Relaxed structures from a DFT study of Ruddlesden-Popper Sr2TiO4 with 2 Pb for Sr in 4 formula units; lowest arrangement found, stress-free

They can include metastable forms, forms that only their symmetry keeps from distorting, and reference structures, such as a clean host or a free molecule. Many lattices were held, and may come from another functional. Learned potentials proposed many of the starting structures, and made any amorphous part.

A crystal, started in the Ruddlesden–Popper n = 1 structure (PbSr3Ti2O8), loosely relaxed in PBEsol with the lattice free:
{"group": "P2_1", "cell": {"a": 5.49, "b": 12.581, "c": 5.498, "beta": 90.29}, "sites": [["O", "2a", 0.0049, 0.4983, 0.7355], ["O", "2a", 0.0058, 0.4922, 0.2407], ["O", "2a", 0.2188, 0.1584, 0.9973], ["O", "2a", 0.2448, 0.8442, 0.0222], ["O", "2a", 0.2452, 0.6574, 0.4618], ["O", "2a", 0.2631, 0.3409, 0.4954], ["O", "2a", 0.489, 0.0026, 0.2647], ["O", "2a", 0.4892, 0.9969, 0.7584], ["Pb", "2a", 0.2335, 0.6546, 0.0212], ["Sr", "2a", 0.2486, 0.1445, 0.503], ["Sr", "2a", 0.249, 0.8544, 0.5027], ["Sr", "2a", 0.2532, 0.3571, 0.995], ["Ti", "2a", 0.2502, 0.0012, 0.0023], ["Ti", "2a", 0.2504, 0.4976, 0.4995]]}

A crystal, started in the Ruddlesden–Popper n = 1 structure (PbSr3Ti2O8), loosely relaxed in PBEsol with the lattice free:
{"group": "P2", "cell": {"a": 5.502, "b": 5.489, "c": 12.586, "beta": 91.12}, "sites": [["O", "2e", 0.017, 0.2473, 0.7512], ["O", "2e", 0.0188, 0.754, 0.7465], ["O", "2e", 0.2363, 0.0051, 0.409], ["O", "2e", 0.2477, 0.9734, 0.0925], ["O", "2e", 0.2522, 0.4947, 0.5899], ["O", "2e", 0.3061, 0.5161, 0.9034], ["O", "2e", 0.4855, 0.7496, 0.2601], ["O", "2e", 0.4893, 0.2461, 0.2542], ["Pb", "2e", 0.2623, 0.5259, 0.0963], ["Sr", "2e", 0.2459, 0.5002, 0.3937], ["Sr", "2e", 0.25, 0.0037, 0.6038], ["Sr", "2e", 0.257, 0.0038, 0.8939], ["Ti", "2e", 0.2464, 0.0047, 0.2531], ["Ti", "2e", 0.2534, 0.5042, 0.7443]]}

A crystal, started in the Ruddlesden–Popper n = 1 structure (PbSr3Ti2O8), loosely relaxed in PBEsol with the lattice free:
{"group": "Pc", "cell": {"a": 5.487, "b": 5.497, "c": 13.682, "beta": 113.11}, "sites": [["O", "2a", 0.1718, 0.4617, 0.1564], ["O", "2a", 0.2505, 0.2401, 0.9913], ["O", "2a", 0.2579, 0.2648, 0.4972], ["O", "2a", 0.3606, 0.0223, 0.343], ["O", "2a", 0.6405, 0.0026, 0.1574], ["O", "2a", 0.75, 0.242, 0.996], ["O", "2a", 0.7563, 0.2644, 0.5017], ["O", "2a", 0.8455, 0.4951, 0.84], ["Pb", "2a", 0.1801, 0.0211, 0.1537], ["Sr", "2a", 0.366, 0.4974, 0.8535], ["Sr", "2a", 0.6515, 0.4973, 0.1435], ["Sr", "2a", 0.8664, 0.005, 0.3562], ["Ti", "2a", 0.0076, 0.4998, 0.9965], ["Ti", "2a", 0.5126, 0.0019, 0.5004]]}

A crystal, started in the Ruddlesden–Popper n = 1 structure (16 O, 2 Pb, 6 Sr and 4 Ti atoms), loosely relaxed in PBEsol with the lattice free:
28
Lattice="3.8893 3.8764 -0.0304 3.8866 -3.8737 -0.0266 0.0918 0.0061 -12.5867" pbc="T T T"
Ti 3.94 0.005 -12.598
O 4.017 1.943 -12.583
Sr 5.906 1.938 -10.809
Pb 5.75 -1.942 -10.684
O 4.063 -3.724 -10.629
O 4.035 -0.137 -10.621
O 5.873 -1.886 -8.299
O 5.876 1.894 -8.337
Sr 7.794 -0.002 -8.182
Sr 3.927 0.001 -8.119
O 3.946 -1.963 -6.354
O 1.993 0.001 -6.403
Ti 5.842 1.933 -6.364
Ti 5.838 -1.935 -6.318
O 5.914 0.003 -6.303
O 3.948 1.965 -6.347
Sr 3.917 3.871 -4.502
Pb 3.761 -0.009 -4.377
O 2.074 -1.79 -4.322
O 2.046 1.797 -4.314
O 3.884 0.047 -1.993
O 3.887 3.827 -2.03
Sr 5.805 1.932 -1.875
Sr 5.824 -1.939 -1.839
O 3.89 -1.939 -0.123
O 5.846 0.025 -0.067
Ti 7.74 -0.007 -0.084
O 1.957 -0.029 -0.047

A crystal, started in the Ruddlesden–Popper n = 1 structure (PbSr3Ti2O8), loosely relaxed in PBEsol with the lattice free:
{"group": "Aem2", "cell": {"a": 12.585, "b": 7.747, "c": 7.788}, "sites": [["O", "4a", 0, 0, 0.2587], ["O", "4b", 0.5, 0, 0.241], ["O", "4c", 0.0018, 0.25, 0.0094], ["O", "4c", 0.1543, 0.25, 0.2653], ["O", "4c", 0.1588, 0.25, 0.7583], ["O", "4c", 0.4924, 0.25, 0.9892], ["O", "8d", 0.3415, 0.0201, 0.4865], ["Pb", "4c", 0.3466, 0.25, 0.2692], ["Sr", "4c", 0.357, 0.25, 0.7485], ["Sr", "8d", 0.1454, 0.0007, 0.5044], ["Ti", "4b", 0.5, 0, 0.0022], ["Ti", "4c", 0.0024, 0.25, 0.7546]]}

A crystal, started in the Ruddlesden–Popper n = 1 structure (PbSr3Ti2O8), relaxed in PBEsol with the lattice free:
{"group": "P-1", "cell": {"a": 5.495, "b": 5.502, "c": 12.583, "alpha": 88.85, "beta": 89.14, "gamma": 89.65}, "sites": [["O", "2i", 0.001, 0.736, 0.591], ["O", "2i", 0.0429, 0.2522, 0.0921], ["O", "2i", 0.2343, 0.9895, 0.7453], ["O", "2i", 0.2362, 0.4828, 0.7515], ["O", "2i", 0.2566, 0.5193, 0.2535], ["O", "2i", 0.2615, 0.0153, 0.2599], ["O", "2i", 0.4873, 0.2481, 0.5899], ["O", "2i", 0.4951, 0.1932, 0.903], ["Pb", "2i", 0.4807, 0.2388, 0.0957], ["Sr", "2i", 0.0006, 0.7501, 0.396], ["Sr", "2i", 0.0054, 0.7575, 0.1059], ["Sr", "2i", 0.4973, 0.7455, 0.6063], ["Ti", "2i", 0.0014, 0.254, 0.2536], ["Ti", "2i", 0.4966, 0.2459, 0.7445]]}

A crystal, started in the Ruddlesden–Popper n = 1 structure (PbSr3Ti2O8), relaxed in r2SCAN+rVV10 with the lattice free:
{"group": "P-1", "cell": {"a": 5.5, "b": 5.507, "c": 12.635, "alpha": 88.66, "beta": 88.94, "gamma": 89.64}, "sites": [["O", "2i", 0.0008, 0.2638, 0.4086], ["O", "2i", 0.0471, 0.2533, 0.0922], ["O", "2i", 0.2316, 0.9879, 0.7452], ["O", "2i", 0.2347, 0.4816, 0.7514], ["O", "2i", 0.2585, 0.5217, 0.2528], ["O", "2i", 0.2642, 0.0179, 0.2594], ["O", "2i", 0.4883, 0.2477, 0.5904], ["O", "2i", 0.4912, 0.1879, 0.9027], ["Pb", "2i", 0.482, 0.2407, 0.0947], ["Sr", "2i", 0.0023, 0.7517, 0.3963], ["Sr", "2i", 0.0072, 0.7587, 0.1055], ["Sr", "2i", 0.4966, 0.7445, 0.6059], ["Ti", "2i", 0.0032, 0.2557, 0.2535], ["Ti", "2i", 0.4948, 0.2438, 0.7448]]}

A crystal, started in the Ruddlesden–Popper n = 1 structure (PbSr3Ti2O8), relaxed in LDA with the lattice free:
{"group": "P-1", "cell": {"a": 5.439, "b": 5.447, "c": 12.46, "alpha": 88.8, "beta": 89.16, "gamma": 89.75}, "sites": [["O", "2i", 0.0013, 0.7366, 0.5907], ["O", "2i", 0.0418, 0.2517, 0.0916], ["O", "2i", 0.2358, 0.9899, 0.7454], ["O", "2i", 0.237, 0.4829, 0.7515], ["O", "2i", 0.2554, 0.5186, 0.2531], ["O", "2i", 0.2605, 0.0147, 0.2597], ["O", "2i", 0.4884, 0.2485, 0.5895], ["O", "2i", 0.4957, 0.192, 0.9035], ["Pb", "2i", 0.4828, 0.241, 0.0952], ["Sr", "2i", 0.001, 0.751, 0.3961], ["Sr", "2i", 0.0058, 0.7589, 0.106], ["Sr", "2i", 0.497, 0.7449, 0.6063], ["Ti", "2i", 0.0023, 0.2556, 0.2532], ["Ti", "2i", 0.4959, 0.2443, 0.7445]]}
